Relaxed structures: R32 Ni3Se2(10-11) on Fd-3m Fe3O4(100)

2 cells of Ni3Se2(10-11) on 1 of Fe3O4(100), with [10-1-2] along [011]; the film is strained by +0.0% and −1.2% in the plane and +0.7% along its normal. The learned potential PET-MAD placed the film on the substrate, for up to three pairs of terminations. DFT then relaxed up to 6 Å on each side of the interface, with the rest of the substrate held and the rest of the film rigid, and the same atoms of each slab alone.

The interface (18 Fe, 18 Ni, 24 O and 12 Se atoms), relaxed in r2SCAN+rVV10:
72
Lattice="5.8903 0 0 0 5.8903 0 0 0 38.4" pbc="T T F"
O 2.945 1.528 7.375
Fe 1.473 2.945 7.415
Fe 4.418 2.945 7.415
O 2.945 4.362 7.375
O 0 1.528 7.454
O 0 4.362 7.454
Fe 2.945 0 8.456
O 1.417 0 9.537
O 4.473 0 9.537
Fe 0 1.473 9.497
O 1.417 2.945 9.458
O 4.473 2.945 9.458
Fe 0 4.418 9.497
Fe 2.945 2.945 10.539
O 0 1.417 11.54
O 0 4.473 11.54
Fe 1.473 0 11.58
Fe 4.418 0 11.58
O 2.945 1.417 11.619
O 2.945 4.473 11.619
Fe 0 2.945 12.621
O 1.524 0.017 13.592
O 4.354 0.008 13.595
Fe 2.938 1.491 13.667
O 1.534 2.967 13.682
O 4.355 2.959 13.674
Fe 2.945 4.407 13.712
Fe 5.887 0.023 14.688
O 2.944 1.624 15.709
O 5.873 1.583 15.705
Fe 4.403 3.045 15.738
O 5.886 4.371 15.732
O 2.921 4.463 15.727
Fe 1.444 3.012 15.766
Fe 2.935 0.083 16.855
Fe 5.852 1.534 17.7
O 1.317 0.099 17.763
O 4.532 0.076 17.808
O 1.374 3.02 17.808
O 4.517 3.08 17.805
Fe 0.011 4.584 17.972
Fe 2.943 3.126 18.829
Se 5.737 2.008 20.377
Ni 0.606 4.212 20.443
Se 2.785 5.051 20.385
Ni 3.495 1.362 20.504
Ni 4.25 3.537 21.394
Ni 1.286 0.591 21.501
Ni 2.079 4.319 22.538
Ni 5.004 1.353 22.554
Se 2.753 2.09 22.601
Se 5.696 4.998 22.575
Se 5.861 2.086 24.616
Se 2.917 5.036 24.618
Ni 3.612 1.378 24.664
Ni 0.666 4.319 24.654
Ni 1.421 0.611 25.703
Ni 4.366 3.557 25.703
Ni 5.109 1.373 26.751
Se 2.855 2.09 26.785
Ni 2.164 4.318 26.751
Se 5.8 5.035 26.785
Ni 3.65 1.392 28.842
Se 0.08 2.073 28.809
Ni 0.705 4.337 28.842
Se 3.025 5.018 28.809
Ni 1.537 0.571 29.938
Ni 4.482 3.517 29.938
Ni 5.171 1.181 30.776
Ni 2.226 4.126 30.776
Se 3.036 2.008 31.103
Se 0.091 4.953 31.103

The slab of Fd-3m Fe3O4(100) alone (18 Fe and 24 O atoms), relaxed in r2SCAN+rVV10:
42
Lattice="5.8903 0 0 0 5.8903 0 0 0 25.6" pbc="T T F"
O 0 1.528 7.132
O 2.945 1.528 7.053
Fe 1.473 2.945 7.093
Fe 4.418 2.945 7.093
O 0 4.362 7.132
O 2.945 4.362 7.053
Fe 2.945 0 8.134
O 1.417 2.945 9.136
O 4.473 2.945 9.136
O 1.417 0 9.215
O 4.473 0 9.215
Fe 0 1.473 9.175
Fe 0 4.418 9.175
Fe 2.945 2.945 10.216
O 0 1.417 11.218
O 0 4.473 11.218
Fe 1.473 0 11.258
Fe 4.418 0 11.258
O 2.945 1.417 11.297
O 2.945 4.473 11.297
Fe 0 2.945 12.299
O 4.396 0.053 13.317
Fe 2.998 4.459 13.324
O 1.604 5.885 13.31
O 1.537 2.935 13.353
O 4.363 2.973 13.37
Fe 2.972 1.532 13.508
Fe 0.046 5.846 14.348
O 0.048 1.488 15.431
Fe 1.543 2.877 15.355
Fe 4.458 2.87 15.404
O 0.058 4.338 15.448
O 2.997 4.244 15.467
O 2.981 1.407 15.645
Fe 2.992 5.684 16.703
Fe 0.051 1.24 17.407
Fe 0.049 4.438 17.413
O 1.298 2.835 17.554
O 4.683 2.831 17.57
O 1.443 5.791 17.736
O 4.548 5.792 17.724
Fe 2.987 2.221 17.754

The strained slab of R32 Ni3Se2(10-11) alone (18 Ni and 12 Se atoms), relaxed in r2SCAN+rVV10:
30
Lattice="5.8903 0 0 0 5.8903 0 0 0 24" pbc="T T F"
Se 5.741 1.893 6.614
Se 2.796 4.838 6.614
Ni 3.598 1.082 6.91
Ni 0.653 4.027 6.91
Ni 1.35 0.455 7.764
Ni 4.295 3.4 7.764
Ni 5.1 1.259 8.85
Ni 2.155 4.204 8.85
Se 2.799 1.958 8.892
Se 5.744 4.904 8.892
Se 0.026 1.97 10.912
Se 2.972 4.916 10.912
Ni 3.668 1.256 10.954
Ni 0.723 4.201 10.954
Ni 1.467 0.49 11.999
Ni 4.412 3.435 11.999
Ni 5.156 1.251 13.047
Ni 2.211 4.196 13.047
Se 2.901 1.968 13.081
Se 5.846 4.914 13.081
Ni 3.696 1.27 15.138
Se 0.126 1.952 15.106
Ni 0.751 4.216 15.138
Se 3.071 4.897 15.106
Ni 1.583 0.45 16.235
Ni 4.528 3.395 16.235
Ni 5.217 1.059 17.072
Ni 2.272 4.004 17.072
Se 3.082 1.887 17.399
Se 0.137 4.832 17.399
